Relaxed structures from a DFT study of a Si vacancy near the interface of SiO2 on Si(110)

They can include metastable forms and reference structures, such as a clean host or a free molecule. Learned potentials proposed many of the starting structures, and made any amorphous part.

A periodic cell (H12O146Si303, charge -2), relaxed in HSE06:
461
Lattice="10.8886 11.5491 0 -10.8886 11.5491 0 -0.1241 0.8352 31.0585" pbc="T T T"
Si 1.55 4.091 0.575
Si 1.536 15.642 0.55
Si 2.895 6.044 0.734
Si -2.903 6.09 0.669
Si 1.469 7.897 0.724
Si -9.353 11.866 0.677
Si 1.524 11.864 0.662
Si -2.94 13.723 0.674
Si 7.956 13.717 0.672
Si -2.915 17.639 0.67
Si 2.883 17.595 0.702
Si 1.457 19.449 0.71
Si -8.137 9.866 0.761
Si -2.81 9.933 0.842
Si 2.751 9.87 0.76
Si 8.075 9.937 0.84
Si -7.949 13.752 0.834
Si 2.926 13.753 0.802
Si -4.185 8.038 0.889
Si 6.698 8.041 0.891
Si -4.242 11.773 0.879
Si 6.641 11.775 0.867
Si -4.191 15.691 0.945
Si 6.702 15.69 0.887
Si 0.045 15.671 2.449
Si 0.043 0.306 2.547
Si -1.355 2.206 2.475
Si 0.061 4.12 2.476
Si -1.342 6.041 2.481
Si 0.028 11.849 2.528
Si -1.367 13.756 2.47
Si -1.356 17.593 2.474
Si 0.025 7.955 2.597
Si -1.322 9.904 2.648
Si 0.009 19.511 2.579
Si -1.324 21.467 2.646
Si -6.864 9.886 2.739
Si 4.023 9.884 2.739
Si 4.092 17.589 2.719
Si 4.101 6.035 2.76
Si -5.483 7.991 2.807
Si 5.408 7.994 2.816
Si -5.512 11.802 2.813
Si 5.37 11.804 2.799
Si 4.08 13.761 2.815
Si 5.429 15.674 2.816
Si -6.798 13.764 2.857
Si -5.446 15.674 2.901
Si 1.325 4.129 4.518
Si -2.664 6.042 4.492
Si 1.317 11.826 4.53
Si -2.684 13.754 4.483
Si 8.22 13.751 4.489
Si 1.304 15.68 4.486
Si -2.681 17.589 4.485
Si 2.702 6.034 4.633
Si -4.03 7.967 4.627
Si 1.336 7.951 4.579
Si 6.86 7.975 4.637
Si -8.228 9.903 4.616
Si -2.672 9.894 4.59
Si 2.66 9.894 4.615
Si 8.216 9.909 4.589
Si -9.556 11.847 4.558
Si -4.036 11.819 4.62
Si 6.849 11.826 4.605
Si 2.651 13.758 4.632
Si 6.866 15.674 4.629
Si 2.67 17.597 4.571
Si 1.32 19.522 4.552
Si -8.205 13.768 4.694
Si -4.03 15.674 4.744
Si -1.371 13.742 6.433
Si -0.028 15.677 6.428
Si -1.374 17.607 6.439
Si 0.026 0.298 6.516
Si -1.345 2.206 6.453
Si 0.022 4.127 6.482
Si -1.347 6.043 6.46
Si 4.11 6.019 6.549
Si 0.028 7.947 6.531
Si -5.447 7.973 6.508
Si 5.452 7.962 6.527
Si -6.805 9.909 6.496
Si -1.34 9.878 6.524
Si 4.083 9.89 6.496
Si -5.437 11.837 6.515
Si -0.018 11.822 6.467
Si 5.441 11.826 6.494
Si 4.074 13.753 6.503
Si 5.446 15.674 6.503
Si 4.074 17.596 6.47
Si -0.017 19.522 6.483
Si -1.341 21.467 6.524
Si -6.779 13.779 6.581
Si -5.373 15.674 6.717
Si 1.423 4.125 8.409
Si -2.741 6.052 8.369
Si 1.435 7.917 8.447
Si -4.101 7.975 8.432
Si -8.168 9.903 8.416
Si -2.75 9.906 8.408
Si 2.72 9.893 8.416
Si 8.139 9.888 8.408
Si -4.097 11.841 8.436
Si 1.358 11.815 8.379
Si 6.791 11.823 8.413
Si -9.456 11.879 8.438
Si 8.151 13.749 8.364
Si -2.733 13.771 8.356
Si 2.704 13.751 8.404
Si 1.338 15.675 8.356
Si 6.793 15.674 8.418
Si -2.737 17.579 8.36
Si 2.708 17.596 8.384
Si 1.36 19.53 8.389
Si 2.857 5.997 8.541
Si 6.788 7.958 8.454
Si -8.036 13.801 8.562
Si -4.07 15.673 8.748
Si -1.365 2.202 10.276
Si -0.002 4.128 10.288
Si -1.367 6.05 10.279
Si -5.47 7.972 10.348
Si -0.006 7.975 10.313
Si -6.825 9.895 10.34
Si -1.369 9.892 10.305
Si 4.064 9.9 10.34
Si -10.901 11.82 10.3
Si -5.49 11.825 10.341
Si -0.019 11.82 10.289
Si 5.415 11.825 10.321
Si -1.394 13.724 10.273
Si 4.057 13.75 10.321
Si -0.059 15.678 10.255
Si 5.416 15.673 10.323
Si -1.395 17.627 10.274
Si 4.062 17.598 10.308
Si -0.012 19.524 10.303
Si -1.369 21.448 10.306
Si 5.403 7.973 10.368
Si 4.299 5.895 10.488
Si -6.596 13.902 10.501
Si -4.786 15.674 11.259
Si -2.983 13.894 12.008
Si -2.982 17.452 12.009
Si 1.36 4.132 12.205
Si -2.744 6.054 12.191
Si 2.709 6.073 12.211
Si 1.334 7.976 12.245
Si 6.802 7.979 12.246
Si -2.737 9.895 12.22
Si 8.152 9.896 12.221
Si -9.561 11.813 12.227
Si -4.084 11.814 12.203
Si 1.32 11.813 12.217
Si 6.791 11.812 12.22
Si -8.2 13.725 12.213
Si 8.14 13.745 12.185
Si 2.659 13.751 12.209
Si 1.304 15.681 12.172
Si 6.79 15.675 12.225
Si 2.679 17.597 12.208
Si 1.327 19.526 12.236
Si -4.101 7.981 12.265
Si -8.2 9.894 12.258
Si 2.688 9.903 12.257
Si -5.517 15.664 13.776
Si -1.52 13.789 13.928
Si -1.543 17.56 13.945
Si -0.112 15.673 14.049
Si -1.367 2.19 14.078
Si -0.027 4.124 14.104
Si 4.059 6.048 14.117
Si -1.39 6.061 14.103
Si -1.403 9.895 14.146
Si -5.488 11.839 14.102
Si 5.404 11.819 14.122
Si -0.111 11.87 14.084
Si 4.057 13.73 14.091
Si -6.844 13.753 14.106
Si 5.395 15.662 14.121
Si 4.07 17.619 14.106
Si -0.108 19.467 14.107
Si -1.403 21.432 14.147
Si -0.036 23.352 14.145
Si -5.487 7.997 14.186
Si -0.033 7.985 14.168
Si 5.4 7.976 14.167
Si -6.856 9.913 14.198
Si 4.033 9.892 14.196
Si -4.183 15.643 15.785
Si 1.449 4.104 15.937
Si -2.729 13.777 15.928
Si 1.412 15.654 15.867
Si -2.864 17.579 15.886
Si -2.833 6.055 15.956
Si 2.692 6.072 16.007
Si -2.84 9.914 16.017
Si 8.049 9.893 16.019
Si -4.131 11.864 16.012
Si 1.27 11.868 16.021
Si 6.77 11.85 16.028
Si -8.138 13.706 16.039
Si 2.733 13.72 16.01
Si 8.197 13.746 15.997
Si 6.777 15.64 16.015
Si 2.677 17.607 15.983
Si 1.279 7.969 16.127
Si -8.262 9.877 16.124
Si 2.626 9.916 16.121
Si -9.581 11.842 16.078
Si 1.24 19.493 16.075
Si -4.203 7.988 16.171
Si 6.675 7.975 16.155
Si -1.418 17.478 17.704
Si 0.157 4.196 17.828
Si -1.409 5.935 17.774
Si -1.284 13.892 17.83
Si -5.445 15.65 17.808
Si 0.152 15.744 17.775
Si -1.269 2.331 17.894
Si 4.017 5.96 17.92
Si -1.498 9.974 17.914
Si 4.002 17.516 17.92
Si -0.253 19.503 17.934
Si -1.504 21.516 17.92
Si -0.244 7.969 17.961
Si -5.462 11.788 17.952
Si -0.078 11.837 17.966
Si 5.429 11.791 17.96
Si -6.777 13.734 17.955
Si 4.093 13.729 17.95
Si 5.44 15.65 17.954
Si -0.071 23.368 18.003
Si -5.643 7.93 18.129
Si 5.242 7.933 18.12
Si -6.943 9.968 18.114
Si 3.945 9.982 18.111
O -2.319 5.506 19.093
H 3.203 13.746 19.148
O -2.263 14.311 19.097
O 8.58 14.304 19.108
O -2.283 17.063 19.057
H -7.631 13.791 19.179
O -4.497 15.67 19.171
O 0.97 15.883 19.221
O 0.967 4.35 19.274
O 3.149 5.835 19.314
O -2.366 10.111 19.318
O 8.508 10.106 19.321
O 0.829 11.645 19.336
O -4.511 11.674 19.299
O 6.381 11.695 19.306
O 6.35 15.668 19.341
O 3.095 17.439 19.291
O -10.065 11.615 19.376
O -7.795 10.292 19.508
O 3.089 10.31 19.502
O -4.857 7.657 19.577
O 6.027 7.679 19.574
Si -2.947 15.691 19.602
Si -2.956 4.132 19.665
Si 1.901 5.319 20.179
Si 0.271 7.929 20.234
Si -3.486 10.838 20.215
Si 7.398 10.846 20.221
Si 1.872 16.856 20.152
Si 0.249 19.451 20.216
Si -9.162 10.652 20.312
Si 1.72 10.69 20.294
O 1.083 6.602 20.718
O 1.006 9.3 20.69
O 1.017 18.104 20.717
O 1.02 20.801 20.685
H -1.036 7.906 20.916
H -1.066 19.465 20.883
Si -4.8 8.173 21.098
Si 6.073 8.187 21.096
O -4.228 9.681 21.07
O 6.643 9.698 21.077
O -2.636 4.121 21.227
O -2.719 15.709 21.184
O -2.848 11.883 21.273
O 8.045 11.887 21.28
O 2.433 16.038 21.422
O 2.423 4.508 21.469
O -8.991 11.427 21.717
O 1.89 11.475 21.692
O -6.269 8.226 21.793
O 4.602 8.235 21.789
O -3.93 7.197 22.081
O -3.95 18.759 22.081
O -7.88 13.633 22.342
O -6.004 15.485 22.329
O 4.894 15.511 22.324
O 3.037 13.642 22.357
Si -7.6 15.213 22.506
Si 3.298 15.228 22.489
Si -2.239 16.139 22.642
Si -2.204 4.584 22.686
O -1.731 6.139 22.775
Si -3.229 12.358 22.766
Si 7.653 12.37 22.769
O -4.317 13.542 22.774
O 6.561 13.551 22.767
O -1.754 17.69 22.756
Si -8.873 12.498 22.915
Si 2.02 12.519 22.911
O -0.981 3.693 23.223
O -1.017 15.229 23.152
Si -2.804 7.254 23.264
Si -4.856 14.945 23.346
Si 6.034 14.957 23.343
Si -2.819 18.809 23.257
O 0.638 1.649 23.406
Si -6.445 8.335 23.395
Si 4.429 8.339 23.392
O -2.482 8.845 23.427
O 0.65 13.235 23.399
O -2.498 20.401 23.422
O -3.573 4.377 23.549
O -3.91 11.136 23.541
O 6.972 11.148 23.543
O -3.586 15.927 23.537
O -1.904 12.79 23.557
O 8.967 12.813 23.571
O -7.669 9.294 23.772
O 3.195 9.286 23.768
Si -0.741 13.834 23.927
Si -0.733 2.272 23.958
O 2.899 4.019 24.049
O 4.088 6.87 24.002
O -5.064 8.89 24.047
O 5.805 8.907 24.043
O 2.896 15.601 24.025
O 4.089 18.418 24.002
Si -3.663 9.695 24.178
Si 7.21 9.703 24.175
O -8.254 11.773 24.23
O 2.622 11.769 24.22
H 0.41 20.697 24.625
O 0.794 21.572 24.65
H 0.389 9.157 24.662
O 0.781 10.029 24.663
O -3.041 6.836 24.835
Si -8.501 10.263 24.763
Si 2.375 10.263 24.762
O -5.575 14.807 24.8
O 5.303 14.822 24.792
O -3.052 18.394 24.829
Si -7.016 15.33 25.328
Si 3.857 15.342 25.311
Si 3.593 6.691 25.536
O -0.814 14.111 25.532
Si 3.582 18.245 25.532
O -0.792 2.532 25.565
O 1.982 18.512 25.643
O 1.991 6.946 25.657
O -3.266 9.927 25.726
O 7.605 9.931 25.724
O -0.61 18.71 25.949
O -0.596 7.152 25.952
O -1.816 4.881 26.143
O 3.988 5.219 26.072
Si -2.078 6.474 26.089
O -1.835 16.442 26.14
O 3.966 16.771 26.072
Si -2.093 18.035 26.086
O -7.989 10.038 26.289
O 2.901 10.038 26.285
H -4.186 12.248 26.283
H 6.672 12.25 26.272
O -7.627 14.221 26.313
O 3.236 14.224 26.281
O -6.54 7.828 26.378
O 4.352 7.828 26.38
Si -1.429 14.998 26.739
Si 0.801 18.591 26.741
Si -1.413 3.439 26.755
Si 0.81 7.034 26.752
Si -4.081 10.874 26.771
Si 6.794 10.881 26.771
O -5.538 10.244 26.953
O 5.345 10.241 26.979
Si -6.794 9.27 27.067
Si 4.087 9.267 27.073
O -2.763 7.037 27.436
O -2.742 14.358 27.449
O -2.777 18.592 27.436
O 8.155 14.353 27.452
O -9.486 12.85 27.631
O 1.401 12.84 27.617
O 0.891 5.771 27.723
O 1.03 8.308 27.705
Si 2.669 13.828 27.729
O 0.89 17.319 27.7
O 1.024 19.859 27.701
Si -8.213 13.829 27.753
O -0.375 3.589 27.99
O -0.379 15.136 27.965
O -3.36 10.848 28.213
O 7.53 10.877 28.205
O -0.988 12.009 28.391
O 9.903 12.026 28.406
O 2.206 3.637 28.503
O 2.198 15.182 28.484
O -1.172 20.977 28.54
Si 0.821 4.458 28.634
O -6.996 8.904 28.632
O 3.873 8.896 28.638
O -1.166 9.413 28.558
O -7.111 13.049 28.645
O 3.787 13.058 28.611
Si 0.815 16.006 28.61
O -3.48 4.96 28.739
O -3.515 16.51 28.728
Si -3.463 6.556 28.806
Si -10.31 12.116 28.807
Si 0.575 12.108 28.794
Si -3.421 14.917 28.814
Si 7.48 14.914 28.816
Si -3.48 18.105 28.805
O -4.975 7.133 28.882
Si 0.397 9.171 28.898
Si -1.931 10.794 28.914
Si 8.955 10.807 28.91
O -4.937 14.395 28.904
O 5.957 14.41 28.897
O -4.988 18.689 28.887
Si 0.388 20.728 28.888
O 1.149 10.602 28.957
O 1.147 22.156 28.957
Si -6.115 7.996 29.65
Si 4.765 8.001 29.661
Si -6.064 13.611 29.739
Si 4.823 13.621 29.716
O -2.59 6.995 30.11
O -2.569 14.499 30.136
O 8.328 14.478 30.135
O -2.605 18.53 30.111
O 0.596 4.837 30.188
O -10.171 12.866 30.233
O 0.709 12.863 30.217
O 0.585 16.388 30.162
O 0.515 20.053 30.343
O 0.532 8.497 30.353
O 3.763 18.56 30.443
O 3.77 7.016 30.472
O -2.058 10.888 30.511
O 8.825 10.882 30.508
O -5.343 12.448 30.592
O 5.542 12.461 30.578
O -5.351 8.983 30.668
O 5.534 8.997 30.668
H -7.329 10.707 30.669
H 3.558 10.71 30.669
O -6.874 14.577 30.747
O 3.999 14.585 30.715
H 5.62 16.573 30.812
H -5.309 16.576 30.899
